Relaxed structures: P-3m1 Sm2O2S(0001) on I41/amd ZrSiO4(100)

6 cells of Sm2O2S(0001) on 2 of ZrSiO4(100), with [1-100] along [010]; the film is strained by +2.6% and −2.0% in the plane and −0.1% along its normal. The learned potential PET-MAD placed the film on the substrate, for up to three pairs of terminations. DFT then relaxed up to 6 Å on each side of the interface, with the rest of the substrate held and the rest of the film rigid, and the same atoms of each slab alone.

The interface (132 O, 18 S, 24 Si, 36 Sm and 24 Zr atoms), relaxed in r2SCAN+rVV10:
234
Lattice="0 6.6055 0 -11.9793 0 0 0 0 51.2" pbc="T T F"
O -7.23 3.301 6.592
O -1.24 3.301 6.592
O -6.248 6.604 6.591
O -0.259 6.604 6.591
O -8.592 1.187 7.636
O -2.603 1.187 7.636
O -10.872 2.111 7.635
O -4.883 2.111 7.635
O -10.873 4.492 7.634
O -4.884 4.492 7.634
O -8.594 5.413 7.634
O -2.605 5.413 7.634
Si -6.021 3.301 7.65
Si -0.032 3.301 7.65
Si -7.455 6.603 7.65
Si -1.465 6.603 7.65
Zr -8.914 3.301 7.812
Zr -2.924 3.301 7.812
Zr -10.554 6.603 7.811
Zr -4.564 6.603 7.811
O -6.999 3.302 8.998
O -1.009 3.302 8.998
O -6.476 6.604 8.998
O -0.487 6.604 8.998
O -9.387 3.302 9.848
O -3.398 3.302 9.848
O -10.081 6.604 9.849
O -4.091 6.604 9.849
Zr -6.009 0 11.062
Zr -0.019 0 11.062
O -7.924 1.22 11.069
O -1.935 1.22 11.069
O -11.543 2.082 11.069
O -5.554 2.082 11.069
Si -10.474 3.302 11.065
Zr -7.467 3.303 11.062
Si -4.484 3.302 11.065
Zr -1.478 3.303 11.062
O -11.543 4.522 11.07
O -5.553 4.522 11.07
O -7.923 5.385 11.07
O -1.933 5.385 11.07
Si -8.993 6.604 11.065
Si -3.003 6.604 11.065
O -10.058 0 12.284
O -4.068 0 12.284
O -9.409 3.303 12.284
O -3.419 3.303 12.284
O -6.414 0 13.15
O -0.424 0 13.15
O -7.063 3.303 13.15
O -1.073 3.303 13.15
Zr -10.482 0 14.368
Si -7.487 0 14.368
Zr -4.492 0 14.368
Si -1.497 0 14.368
O -8.56 1.218 14.368
O -2.571 1.218 14.368
O -10.906 2.085 14.368
O -4.917 2.085 14.368
Zr -8.985 3.303 14.368
Si -5.99 3.303 14.368
Zr -2.995 3.303 14.368
Si 0 3.303 14.368
O -10.906 4.521 14.368
O -4.917 4.521 14.368
O -8.56 5.387 14.368
O -2.571 5.387 14.368
O -6.414 0 15.586
O -0.424 0 15.586
O -7.063 3.303 15.586
O -1.073 3.303 15.586
O -10.058 0 16.453
O -4.068 0 16.453
O -9.409 3.303 16.453
O -3.419 3.303 16.453
Si -8.985 0 17.671
Zr -5.99 0 17.671
Si -2.995 0 17.671
Zr 0 0 17.671
O -7.911 1.218 17.671
O -1.922 1.218 17.671
O -11.555 2.085 17.671
O -5.565 2.085 17.671
Si -10.482 3.303 17.671
Zr -7.487 3.303 17.671
Si -4.492 3.303 17.671
Zr -1.497 3.303 17.671
O -11.555 4.521 17.671
O -5.565 4.521 17.671
O -7.911 5.387 17.671
O -1.922 5.387 17.671
O -10.058 0 18.889
O -4.068 0 18.889
O -9.409 3.303 18.889
O -3.419 3.303 18.889
O -6.414 0 19.756
O -0.424 0 19.756
O -7.063 3.303 19.756
O -1.073 3.303 19.756
O -2.573 5.386 20.949
Si -7.49 0 20.975
Zr -4.496 0.002 20.965
O -8.575 1.209 20.969
O -2.561 1.227 20.961
O -10.918 2.077 20.98
O -4.901 2.091 20.97
Zr -8.978 3.297 20.958
Si -5.98 3.3 20.964
Zr -2.991 3.306 20.984
Si -0.001 3.304 20.973
O -10.905 4.52 20.966
O -4.913 4.52 20.977
O -8.563 5.386 20.986
Zr -10.486 6.601 20.993
Si -1.503 6.604 20.966
O -6.428 0.015 22.195
O -7.055 3.276 22.171
O -1.064 3.321 22.201
O -0.458 6.583 22.203
O -4.031 0.019 22.994
O -9.408 3.279 23.019
O -3.372 3.337 23.12
O -10.067 6.596 23.138
O -5.469 2.047 24.229
O -11.601 2.054 24.23
Si -10.5 3.248 24.197
Zr -7.455 3.307 24.245
O -11.515 4.52 24.219
O -5.585 4.531 24.159
Zr -6.018 0.002 24.298
Si -3.049 0.015 24.263
O -7.942 1.246 24.277
Si -4.492 3.344 24.291
Zr -1.48 3.304 24.305
O -7.917 5.371 24.332
Si -8.981 6.6 24.341
Zr -0.014 6.584 24.308
O -1.978 1.238 24.364
O -1.992 5.378 24.381
O -4.175 6.468 25.432
O -9.571 3.217 25.505
O -9.853 0.026 25.703
O -3.602 3.363 25.662
O -6.8 3.152 26.158
O -0.882 3.562 26.308
O -0.387 6.375 26.255
O -6.571 0.28 26.352
Sm -4.742 1.577 27.124
Sm -2.515 5.124 27.106
Sm -8.485 1.853 27.154
Sm -10.744 4.835 27.179
O -2.762 0.684 27.253
Sm -0.878 1.62 27.508
Sm -6.907 4.957 27.561
O -8.808 3.966 27.756
S -10.89 2.682 29.142
S -2.801 2.948 29.132
S -4.777 6.007 29.097
S -8.785 6.388 29.129
S -6.53 2.651 29.183
S -0.66 5.952 29.205
Sm -10.751 0.565 31.046
Sm -6.751 0.567 31.05
Sm -2.765 0.563 31.026
Sm -8.762 3.863 30.989
Sm -4.744 3.868 31.042
Sm -0.775 3.859 31.049
O -8.749 1.636 31.633
O -4.755 1.636 31.633
O -0.762 1.636 31.633
O -10.745 4.938 31.633
O -6.752 4.938 31.633
O -2.759 4.938 31.633
O -10.745 0.572 33.364
O -6.752 0.572 33.364
O -2.759 0.572 33.364
O -8.749 3.875 33.364
O -4.755 3.875 33.364
O -0.762 3.875 33.364
Sm -8.748 1.658 33.966
Sm -4.755 1.658 33.966
Sm -0.762 1.658 33.966
Sm -10.745 4.96 33.966
Sm -6.752 4.96 33.966
Sm -2.759 4.96 33.966
S -10.745 2.755 35.855
S -6.752 2.755 35.855
S -2.759 2.755 35.855
S -8.749 6.058 35.855
S -4.756 6.058 35.855
S -0.763 6.058 35.855
Sm -10.745 0.55 37.745
Sm -6.752 0.55 37.745
Sm -2.759 0.55 37.745
Sm -8.748 3.853 37.745
Sm -4.755 3.853 37.745
Sm -0.762 3.853 37.745
O -8.749 1.636 38.347
O -4.755 1.636 38.347
O -0.762 1.636 38.347
O -10.745 4.938 38.347
O -6.752 4.938 38.347
O -2.759 4.938 38.347
O -10.745 0.572 40.078
O -6.752 0.572 40.078
O -2.759 0.572 40.078
O -8.749 3.875 40.078
O -4.755 3.875 40.078
O -0.762 3.875 40.078
Sm -8.755 1.654 40.613
Sm -4.762 1.654 40.613
Sm -0.768 1.654 40.613
Sm -10.751 4.957 40.613
Sm -6.758 4.957 40.613
Sm -2.765 4.957 40.613
S -10.746 2.768 42.461
S -6.753 2.768 42.461
S -2.76 2.768 42.461
S -8.75 6.071 42.461
S -4.757 6.071 42.461
S -0.764 6.071 42.461
Sm -10.746 0.574 44.307
Sm -6.753 0.574 44.307
Sm -2.76 0.574 44.307
Sm -8.75 3.876 44.307
Sm -4.757 3.876 44.307
Sm -0.764 3.876 44.307
O -8.749 1.677 44.861
O -4.756 1.677 44.861
O -0.763 1.677 44.861
O -10.745 4.979 44.861
O -6.752 4.979 44.861
O -2.759 4.979 44.861

The strained slab of P-3m1 Sm2O2S(0001) alone (36 O, 18 S and 36 Sm atoms), relaxed in r2SCAN+rVV10:
90
Lattice="0 6.6055 0 -11.9793 0 0 0 0 32" pbc="T T F"
O -10.757 0.571 6.823
O -6.765 0.571 6.822
O -2.771 0.571 6.823
O -8.76 3.873 6.822
O -4.767 3.874 6.822
O -0.773 3.873 6.823
Sm -8.76 1.665 7.408
Sm -4.767 1.666 7.409
Sm -0.774 1.666 7.408
Sm -10.758 4.968 7.408
Sm -6.765 4.969 7.408
Sm -2.772 4.969 7.409
S -10.758 2.759 9.297
S -6.765 2.759 9.296
S -2.772 2.759 9.296
S -8.762 6.062 9.297
S -4.768 6.062 9.296
S -0.776 6.062 9.296
Sm -10.758 0.556 11.18
Sm -6.765 0.556 11.181
Sm -2.772 0.556 11.181
Sm -8.761 3.859 11.181
Sm -4.768 3.859 11.181
Sm -0.775 3.859 11.181
O -8.761 1.631 11.777
O -4.768 1.631 11.777
O -0.775 1.631 11.777
O -10.758 4.934 11.777
O -6.764 4.934 11.777
O -2.771 4.934 11.777
O -10.757 0.568 13.507
O -6.764 0.568 13.507
O -2.771 0.568 13.507
O -8.761 3.87 13.507
O -4.768 3.87 13.507
O -0.775 3.87 13.507
Sm -8.761 1.653 14.109
Sm -4.768 1.653 14.109
Sm -0.775 1.653 14.109
Sm -10.757 4.956 14.109
Sm -6.764 4.956 14.109
Sm -2.771 4.956 14.109
S -10.758 2.75 15.999
S -6.764 2.75 15.999
S -2.771 2.75 15.999
S -8.761 6.053 15.999
S -4.768 6.053 15.999
S -0.775 6.053 15.999
Sm -10.757 0.545 17.888
Sm -6.764 0.545 17.888
Sm -2.771 0.545 17.888
Sm -8.761 3.848 17.888
Sm -4.768 3.848 17.888
Sm -0.775 3.848 17.888
O -8.761 1.631 18.49
O -4.768 1.631 18.49
O -0.775 1.631 18.49
O -10.758 4.934 18.49
O -6.764 4.934 18.49
O -2.771 4.934 18.49
O -10.757 0.568 20.221
O -6.764 0.568 20.221
O -2.771 0.568 20.221
O -8.761 3.87 20.221
O -4.768 3.87 20.221
O -0.775 3.87 20.221
Sm -8.767 1.65 20.757
Sm -4.774 1.65 20.757
Sm -0.781 1.65 20.757
Sm -10.764 4.952 20.757
Sm -6.771 4.952 20.757
Sm -2.777 4.952 20.757
S -10.759 2.764 22.604
S -6.766 2.764 22.604
S -2.772 2.764 22.604
S -8.762 6.066 22.604
S -4.769 6.066 22.604
S -0.776 6.066 22.604
Sm -10.759 0.569 24.45
Sm -6.766 0.569 24.45
Sm -2.772 0.569 24.45
Sm -8.762 3.872 24.45
Sm -4.769 3.872 24.45
Sm -0.776 3.872 24.45
O -8.761 1.672 25.005
O -4.768 1.672 25.005
O -0.775 1.672 25.005
O -10.758 4.974 25.005
O -6.764 4.974 25.005
O -2.771 4.974 25.005
